Relaxed surfaces of BeCdGe2P4 (I-42m)

Miller indices refer to the conventional cell with roughly a = 5.4 Å, c = 10.8 Å. A slab's termination, or an adsorbate's site, needn't be the most stable one. Unless it was free, the lattice is the bulk crystal's, which may come from another functional.

A (102) slab (6 Be, 6 Cd, 12 Ge and 24 P atoms), relaxed in r2SCAN:
48
Lattice="5.4038 0 0 0 15.2947 0 0 0 24.1714" pbc="T T F"
P 1.696 7.797 6.872
P 1.049 4.096 7.129
P 1.198 15.092 7.219
P 1.347 11.348 7.278
Cd 2.378 1.971 7.553
Ge 2.397 5.87 7.744
Be 2.479 9.584 7.724
Ge 2.416 13.33 7.836
Cd 0.167 7.655 8.944
Be 0.097 0.019 9.131
P 4.292 13.483 9.12
P 4.243 1.806 9.232
Ge 0.062 3.813 9.244
P 3.993 9.609 9.165
Ge 0.04 11.432 9.214
P 4.035 5.697 9.399
P 1.253 0.111 10.998
Ge 2.787 1.9 11.124
P 1.589 3.941 11.071
P 1.52 7.542 11.139
Cd 2.748 13.4 11.145
Be 2.773 5.778 11.177
Ge 2.768 9.527 11.189
P 1.288 11.363 11.22
Ge 0.085 0.02 13.047
Cd 0.046 3.815 13.026
P 3.99 5.851 12.951
Ge 0.067 7.688 12.982
P 4.222 9.672 13.032
Be 0.071 11.436 12.994
P 4.291 13.274 13.101
P 3.955 1.809 13.174
P 1.333 11.518 14.772
P 1.541 0.113 14.939
Ge 2.764 13.401 14.927
Be 2.799 1.9 15.041
Ge 2.741 5.782 14.957
P 1.291 7.606 15.007
P 1.59 3.732 15.052
Cd 2.869 9.56 15.228
Ge 5.118 3.884 16.335
Be 5.181 7.63 16.448
Ge 5.099 11.345 16.428
Cd 5.08 15.243 16.618
P 4.049 5.866 16.893
P 3.9 2.123 16.952
P 3.751 13.118 17.043
P 4.398 9.417 17.299

A (211) slab (5 Be, 5 Cd, 10 Ge and 20 P atoms), relaxed in r2SCAN with the first 14 atoms held:
40
Lattice="6.6243 0 0 0.0122 10.1135 0 0 0 25.8205" pbc="T T F"
P 3.304 5.845 10.831
Be 4.42 1.446 11.317
P 2.347 2.028 11.555
Ge 3.324 7.948 11.907
P 1.1 8.583 12.384
Cd 2.216 4.336 12.497
P 6.535 5.223 12.858
Ge 1.108 0.724 13.086
P 5.508 1.511 13.19
Be 0.012 7.226 13.676
P 4.563 7.808 13.913
Ge 5.528 3.614 14.266
P 3.304 4.249 14.742
Cd 4.42 0.003 14.855
P 3.138 7.27 7.487
Ge 4.998 5.949 7.644
Cd 4.254 3.311 7.95
P 1.866 3.756 7.89
P 1.115 0.247 8.227
Ge 2.946 9.17 8.752
Be 2.15 5.676 8.898
P 0.087 6.381 9.237
Ge 1.224 2.239 9.503
P 5.572 2.775 9.998
Cd 0.099 8.754 10.033
P 4.368 9.558 10.527
Ge 5.53 5.053 10.767
P 2.137 0.977 15.079
Ge 3.371 6.5 15.525
P 1.159 7.306 15.595
Be 2.192 2.844 16.069
P 0.093 3.522 16.328
Ge 1.37 9.482 16.52
Cd 6.252 5.951 17.091
P 5.792 9.884 17.138
Ge 5.239 1.938 17.177
P 3.98 6.667 17.736
Be 4.177 8.759 17.813
P 3.131 2.106 17.97
P 2.643 10.1 18.398

A (001) slab (6 Be, 6 Cd, 12 Ge and 24 P atoms), relaxed in r2SCAN with the first 20 atoms held:
48
Lattice="5.4038 0 0 0 10.8075 0 0 0 30.6137" pbc="T T F"
Cd 0 0 12.601
Be 2.702 2.702 12.601
Cd 0 5.404 12.601
Be 2.702 8.106 12.601
P 3.91 1.493 13.932
P 1.493 3.91 13.932
P 3.91 6.897 13.932
P 1.493 9.314 13.932
Ge 2.702 0 15.307
Ge 0 2.702 15.307
Ge 2.702 5.404 15.307
Ge 0 8.106 15.307
P 1.209 1.209 16.681
P 4.195 4.195 16.681
P 1.209 6.612 16.681
P 4.195 9.599 16.681
Be 0 0 18.012
Cd 2.702 2.702 18.012
Be 0 5.404 18.012
Cd 2.702 8.106 18.012
Cd 3.685 8.688 7.128
Be 5.133 10.524 7.885
P 4.02 1.381 8.39
P 0.79 4.626 8.507
P 1.36 9.433 8.494
P 4.581 6.221 8.587
Ge 5.31 2.748 9.841
Ge 2.725 0.036 9.854
Ge 2.671 5.385 9.922
Ge 0.081 8.047 9.94
P 1.456 1.521 11.22
P 3.935 9.304 11.246
P 3.87 3.906 11.295
P 1.546 6.884 11.325
P 4.236 1.204 19.318
P 1.156 4.182 19.289
P 4.172 6.602 19.368
P 1.246 9.627 19.393
Ge 0.031 2.683 20.692
Ge 2.621 5.345 20.674
Ge 2.796 0.047 20.772
Ge 5.381 8.142 20.759
P 3.525 3.521 22.027
P 1.912 1.926 22.107
P 1.342 6.732 22.12
P 4.086 9.488 22.223
Be 2.974 7.823 22.728
Cd 4.422 5.988 23.486

A (114) slab (5 Be, 5 Cd, 10 Ge and 20 P atoms), relaxed in r2SCAN with the first 16 atoms held:
40
Lattice="7.6421 0 0 3.821 9.3639 0 0 0 24.4683" pbc="T T F"
Ge 1.911 3.123 10.636
Ge 5.732 3.123 10.636
P 5.933 5.476 10.654
P 9.351 5.476 10.654
P 3.821 8.738 11.606
Cd 3.821 6.245 11.74
Be 7.642 6.245 11.74
P 7.642 8.41 11.839
Ge 1.911 0.004 12.844
Ge 5.732 0.004 12.844
P 2.112 2.358 12.862
P 5.53 2.358 12.862
P 7.642 5.62 13.814
Be 3.821 3.127 13.948
Cd 7.642 3.127 13.948
P 3.821 5.291 14.047
P 7.642 5.966 6.991
P 3.821 5.55 7.117
Cd 7.642 3.669 7.719
Be 3.821 3.853 8.105
P 5.412 8.627 8.249
P 9.872 8.627 8.249
Ge 5.707 6.371 8.39
Ge 9.577 6.371 8.39
Cd 7.642 9.13 9.364
P 3.821 2.377 9.456
P 7.642 2.095 9.596
Be 3.821 9.289 9.555
Ge 5.79 6.204 15.079
Ge 9.494 6.204 15.079
P 5.582 8.573 15.092
P 9.702 8.573 15.092
Be 7.642 0.108 15.745
Cd 3.821 0.298 15.964
P 3.821 2.761 16.157
P 7.642 2.116 16.325
P 6.516 5.564 17.253
P 8.768 5.564 17.253
Ge 1.808 3.225 17.388
Ge 5.834 3.225 17.388

A (213) slab (12 Be, 12 Cd, 24 Ge and 48 P atoms), relaxed in r2SCAN with the first 36 atoms held:
96
Lattice="12.0832 0 0 -2.4166 13.0264 0 0 0 26.531" pbc="T T F"
P 2.957 0.682 11.206
P 1.749 7.195 11.206
Ge 0 5.61 11.31
Ge -1.208 12.124 11.31
P 4.038 4.097 11.52
P 2.83 10.61 11.52
Be 2.417 2.69 11.812
Be 1.208 9.203 11.812
P 6.709 1.142 11.892
P 5.501 7.655 11.892
Ge 3.625 6.283 12.314
Ge 2.417 12.796 12.314
P 8.045 4.84 12.63
P 6.837 11.353 12.63
Cd 6.042 3.362 12.816
Cd 4.833 9.876 12.816
P 10.207 2.027 13.213
P 8.999 8.54 13.213
Ge 8.458 0.442 13.318
Ge 7.25 6.955 13.318
P -0.795 5.442 13.528
P -2.004 11.955 13.528
Be 9.667 4.035 13.82
Be 8.458 10.548 13.82
P 1.876 2.487 13.9
P 0.668 9 13.9
Ge 0 1.115 14.322
Ge -1.208 7.628 14.322
P 3.212 6.185 14.638
P 2.004 12.698 14.638
Cd 1.208 4.707 14.823
Cd 0 11.221 14.823
P 5.374 3.372 15.221
P 4.165 9.885 15.221
Ge 3.625 1.787 15.325
Ge 2.417 8.3 15.325
P -1.653 10.932 7.128
P 1.597 1.372 7.334
P 0.385 7.91 7.495
P 2.137 11.34 7.664
P 3.341 4.642 7.765
Ge 9.281 9.147 7.965
Be -1.988 12.781 8.082
Be 10.651 7.346 8.205
Ge 0.243 10.082 8.249
Ge 1.792 3.175 8.596
Cd 2.378 6.884 8.62
Cd 3.56 0.361 8.701
P 6.402 2.511 8.723
P 6.67 5.994 8.933
P 5.492 12.211 8.916
P 4.25 8.521 9.041
P 8.393 2.919 9.323
Ge 3.678 10.743 9.314
Ge 5.02 4.42 9.368
P 7.625 9.31 9.518
Be 6.077 7.837 9.812
Be 7.246 0.908 9.906
P 10.317 6.149 9.866
P 9.074 12.808 9.909
Ge 8.282 5.07 10.299
Ge 7.195 11.445 10.296
P 0.684 3.442 10.65
P -0.384 10.033 10.599
Cd 10.638 2.007 10.692
Cd 9.714 8.487 10.82
P 7.682 0.227 15.476
P 6.418 6.824 15.6
Be 3.604 11.893 15.802
P 9.136 3.727 15.944
Be 4.804 5.374 15.908
P 7.929 10.382 15.907
Ge 7.275 2.345 16.348
Ge 6.055 9.048 16.353
P 11.638 1.092 16.593
Cd 8.558 6.041 16.567
P 10.453 7.64 16.631
Cd 7.262 12.572 16.908
P 0.365 4.745 17.334
P -0.746 11.237 17.295
Be 1.31 0.283 17.363
Be 0.164 6.837 17.361
Ge 9.54 9.677 17.533
P 2.831 1.756 17.573
P 1.704 8.22 17.56
Ge 10.694 3.016 17.662
Ge 2.462 4.068 17.757
P 2.784 11.762 17.876
P 4.409 5.065 18.108
Cd 5.062 1.194 18.539
Cd 3.945 7.506 18.473
Ge 1.052 10.289 18.553
P 5.842 9.189 18.716
Ge 4.841 11.282 18.692
P 7.386 1.98 18.753
P 8.495 0.107 19.141

A (101) slab (6 Be, 6 Cd, 12 Ge and 24 P atoms), relaxed in r2SCAN with the first 20 atoms held:
48
Lattice="6.6243 0 0 -2.2163 9.8677 0 0 0 29.3511" pbc="T T F"
P 1.129 1.131 12.025
P 3.333 6.065 12.025
Ge 5.528 0.49 12.492
Ge 1.108 5.423 12.492
P 4.289 2.367 13.214
P -0.131 7.301 13.214
Be 2.216 1.969 13.701
Be 4.42 6.903 13.701
P 1.129 3.779 14.187
P 3.333 8.712 14.187
Ge 5.528 3.449 14.909
Ge 1.108 8.383 14.909
P 2.318 0.6 15.376
P 4.522 5.534 15.376
Cd 2.216 4.928 16.118
Cd -2.204 9.862 16.118
P 5.549 2.116 16.859
P 1.129 7.05 16.859
Ge 3.324 1.474 17.326
Ge -1.096 6.408 17.326
P 1.353 9.131 7.574
P 0.061 1.41 8.208
P 1.868 7.077 8.178
Ge -0.763 9.469 8.348
Be 4.632 0.804 8.792
Be 0.278 6.209 9.218
P -1.334 7.523 9.34
P 3.452 2.513 9.368
Ge 1.238 2.387 10.006
Ge 3.105 7.482 10.143
P 0.23 4.524 10.497
P 2.262 9.59 10.62
Cd 4.445 3.939 11.143
Cd -0.074 8.837 11.25
P 2.1 3.323 18.015
P 4.28 8.279 18.047
Be 0.023 2.952 18.535
Be 2.215 7.883 18.567
P -1.017 4.79 19.023
P 1.086 9.749 19.112
Ge -1.216 9.502 19.746
Ge 3.419 4.221 19.772
P 2.494 6.368 20.227
P 0.275 1.759 20.33
Cd 4.399 1.7 20.529
Cd 0.045 6.265 20.808
P -1.079 8.366 21.796
Ge 4.01 6.694 22.066
